Relaxed surfaces of MgAu5Ba4 (P21/m)

Miller indices refer to the conventional cell with roughly a = 8.7 Å, b = 4.9 Å, c = 14.8 Å, beta = 98.4°. A slab's termination, or an adsorbate's site, needn't be the most stable one. Unless it was free, the lattice is the bulk crystal's, which may come from another functional.

A (001) slab (10 Au, 8 Ba and 2 Mg atoms), relaxed in r2SCAN:
20
Lattice="4.8437 0 0 0 8.6372 0 0 0 27.7918" pbc="T T F"
Ba 3.633 4.063 7.902
Ba 3.633 8.373 7.859
Au 1.211 6.174 8.724
Au 1.211 1.977 8.85
Au 3.633 6.159 10.481
Au 3.633 1.949 10.554
Ba 1.211 8.346 11.261
Ba 1.211 4.113 11.852
Mg 3.633 1.32 13.265
Au 3.633 6.96 13.298
Au 1.211 1.678 14.494
Mg 1.211 7.317 14.527
Ba 3.633 4.524 15.94
Ba 3.633 0.291 16.531
Au 1.211 6.688 17.238
Au 1.211 2.478 17.311
Au 3.633 6.66 18.942
Au 3.633 2.463 19.068
Ba 1.211 0.264 19.933
Ba 1.211 4.574 19.89

A (001) slab with Au8Ba8 beyond the crystal's formula (18 Au, 16 Ba and 2 Mg atoms), relaxed in r2SCAN:
36
Lattice="4.8437 0 0 0 8.6372 0 0 0 41.3749" pbc="T T F"
Ba 3.633 1.94 8.348
Ba 3.633 6.263 8.347
Au 1.211 4.099 9.248
Au 1.211 8.422 9.262
Au 3.633 4.1 11.063
Au 3.633 8.425 11.074
Ba 1.211 1.95 11.849
Ba 1.211 6.256 11.838
Ba 3.633 4.108 14.741
Ba 3.633 8.424 14.697
Au 1.211 6.24 15.399
Au 1.211 1.984 15.465
Au 3.633 6.211 17.288
Au 3.633 2.005 17.364
Ba 1.211 8.404 18.065
Ba 1.211 4.16 18.632
Mg 3.633 1.368 20.063
Au 3.633 6.954 20.095
Au 1.211 1.683 21.28
Mg 1.211 7.269 21.312
Ba 3.633 4.477 22.743
Ba 3.633 0.233 23.31
Au 1.211 6.632 24.011
Au 1.211 2.427 24.087
Au 3.633 6.653 25.91
Au 3.633 2.397 25.976
Ba 1.211 4.529 26.634
Ba 1.211 0.213 26.678
Ba 3.633 2.381 29.537
Ba 3.633 6.687 29.526
Au 1.211 0.213 30.301
Au 1.211 4.537 30.312
Au 3.633 0.215 32.113
Au 3.633 4.538 32.127
Ba 1.211 2.375 33.027
Ba 1.211 6.697 33.027

A (001) slab with Au3Ba4Mg3 beyond the crystal's formula (18 Au, 16 Ba and 6 Mg atoms), relaxed in r2SCAN:
40
Lattice="4.8437 0 0 0 17.2744 0 0 0 27.7918" pbc="T T F"
Ba 3.633 8.119 7.709
Ba 3.633 12.961 7.687
Ba 3.633 3.952 7.875
Ba 3.633 17.03 7.947
Au 1.211 6.068 8.68
Au 1.211 14.798 8.806
Au 1.211 1.947 8.933
Mg 1.211 10.704 8.886
Au 3.633 10.547 10.19
Au 3.633 6.044 10.437
Au 3.633 14.808 10.521
Au 3.633 1.931 10.612
Ba 1.211 8.199 11.258
Ba 1.211 16.956 11.388
Ba 1.211 4.074 11.869
Ba 1.211 12.842 11.933
Mg 3.633 10.017 13.083
Mg 3.633 1.372 13.307
Au 3.633 6.897 13.261
Au 3.633 15.594 13.424
Au 1.211 10.317 14.367
Au 1.211 1.74 14.531
Mg 1.211 7.265 14.485
Mg 1.211 15.895 14.709
Ba 3.633 4.563 15.923
Ba 3.633 13.07 15.858
Ba 3.633 8.956 16.403
Ba 3.633 0.439 16.534
Au 1.211 6.706 17.18
Au 1.211 11.104 17.271
Au 1.211 2.594 17.355
Au 1.211 15.364 17.602
Au 3.633 6.69 18.859
Mg 3.633 15.207 18.906
Au 3.633 11.114 18.986
Au 3.633 2.57 19.111
Ba 1.211 8.882 19.845
Ba 1.211 4.685 19.917
Ba 1.211 0.518 20.083
Ba 1.211 12.95 20.105

A (001) slab with Au18Ba16 beyond the crystal's formula (38 Au, 32 Ba and 4 Mg atoms), relaxed in r2SCAN:
74
Lattice="8.6372 0 0 0 9.6873 0 0 0 44.2789" pbc="T T F"
Au 4.115 3.633 8.174
Ba 2.003 1.29 9.681
Ba 6.219 1.292 9.683
Ba 2.003 5.976 9.681
Ba 6.218 5.974 9.682
Au 8.432 8.476 10.617
Au 8.433 3.633 10.719
Au 4.109 8.476 10.653
Au 4.103 3.633 10.961
Au 8.435 1.221 12.426
Au 8.435 6.045 12.426
Au 4.108 1.191 12.532
Au 4.108 6.075 12.532
Ba 1.944 8.477 13.224
Ba 6.278 8.476 13.214
Ba 6.283 3.633 13.343
Ba 1.94 3.633 13.358
Ba 4.114 1.187 16.195
Ba 8.43 1.197 16.154
Ba 4.114 6.078 16.193
Ba 8.429 6.069 16.153
Au 6.26 8.476 16.835
Au 1.996 3.633 16.936
Au 6.239 3.633 16.87
Au 1.976 8.476 16.905
Au 6.217 1.204 18.741
Au 6.216 6.061 18.74
Au 2.007 1.207 18.815
Au 2.008 6.058 18.815
Ba 8.408 3.633 19.518
Ba 8.408 8.475 19.524
Ba 4.163 3.631 20.072
Ba 4.162 8.477 20.092
Mg 1.369 1.211 21.516
Au 6.961 1.21 21.549
Mg 1.372 6.054 21.514
Au 6.958 6.056 21.55
Au 1.676 3.633 22.73
Au 1.679 8.475 22.729
Mg 7.268 3.632 22.763
Mg 7.265 8.477 22.765
Ba 4.474 1.212 24.207
Ba 4.476 6.054 24.187
Ba 0.229 1.21 24.761
Ba 0.23 6.055 24.755
Au 2.42 3.64 25.538
Au 6.631 3.636 25.464
Au 2.422 8.47 25.538
Au 6.63 8.473 25.464
Au 6.641 1.21 27.342
Au 2.398 1.211 27.409
Au 2.377 6.054 27.444
Au 6.661 6.055 27.374
Ba 0.208 3.647 28.125
Ba 4.524 3.656 28.084
Ba 0.208 8.462 28.126
Ba 4.523 8.453 28.086
Ba 2.354 1.211 30.935
Ba 6.697 1.211 30.921
Ba 2.36 6.055 31.065
Ba 6.693 6.054 31.055
Au 4.529 3.653 31.747
Au 4.529 8.456 31.747
Au 0.203 3.623 31.853
Au 0.203 8.486 31.853
Au 4.534 1.211 33.318
Au 0.204 1.211 33.559
Au 4.529 6.055 33.626
Au 0.205 6.055 33.662
Ba 2.419 3.552 34.596
Ba 6.635 3.554 34.597
Ba 2.419 8.557 34.596
Ba 6.635 8.555 34.598
Au 4.522 1.211 36.105

A (001) slab with Au14Ba16 beyond the crystal's formula (34 Au, 32 Ba and 4 Mg atoms), relaxed in r2SCAN:
70
Lattice="8.6372 0 0 0 9.6873 0 0 0 41.3749" pbc="T T F"
Ba 1.968 1.167 8.395
Ba 6.211 1.166 8.392
Ba 1.968 6.098 8.395
Ba 6.211 6.1 8.392
Au 4.089 3.632 9.258
Au 4.09 8.476 9.258
Au 8.411 8.476 9.275
Au 4.091 1.228 11.105
Au 8.417 1.187 11.051
Au 4.091 6.037 11.105
Au 8.417 6.078 11.05
Ba 6.28 3.633 11.836
Ba 1.962 8.476 11.845
Ba 6.225 8.477 11.835
Ba 1.913 3.633 11.852
Ba 4.1 1.225 14.738
Ba 8.418 1.201 14.695
Ba 4.102 6.04 14.739
Ba 8.417 6.064 14.695
Au 1.958 3.633 15.435
Au 6.252 3.632 15.377
Au 6.226 8.477 15.415
Au 1.985 8.476 15.478
Au 6.206 1.217 17.285
Au 6.206 6.049 17.289
Au 1.995 1.215 17.366
Au 1.996 6.05 17.363
Ba 8.399 3.633 18.055
Ba 8.4 8.476 18.067
Ba 4.155 3.632 18.642
Ba 4.155 8.477 18.635
Mg 1.357 1.213 20.068
Au 6.953 1.211 20.091
Mg 1.363 6.053 20.063
Au 6.957 6.054 20.093
Au 1.684 3.633 21.284
Mg 7.28 3.631 21.307
Au 1.68 8.477 21.282
Mg 7.275 8.478 21.311
Ba 4.483 1.212 22.733
Ba 4.483 6.054 22.74
Ba 0.238 1.211 23.32
Ba 0.237 6.055 23.308
Au 6.642 3.628 24.009
Au 6.642 8.481 24.012
Au 2.431 3.627 24.09
Au 2.431 8.482 24.086
Au 6.68 1.211 25.939
Au 6.652 6.055 25.897
Au 2.385 1.212 25.998
Au 2.411 6.054 25.96
Ba 4.537 3.618 26.637
Ba 4.535 8.491 26.636
Ba 0.22 3.642 26.68
Ba 0.221 8.467 26.68
Ba 2.357 1.211 29.539
Ba 6.724 1.211 29.522
Ba 2.412 6.054 29.54
Ba 6.675 6.055 29.53
Au 4.546 3.615 30.27
Au 0.22 3.656 30.324
Au 0.22 8.453 30.325
Au 4.546 8.493 30.27
Au 4.548 1.211 32.117
Au 0.226 6.055 32.1
Au 4.547 6.055 32.117
Ba 2.426 3.678 32.983
Ba 6.67 3.677 32.98
Ba 2.426 8.431 32.982
Ba 6.669 8.433 32.98
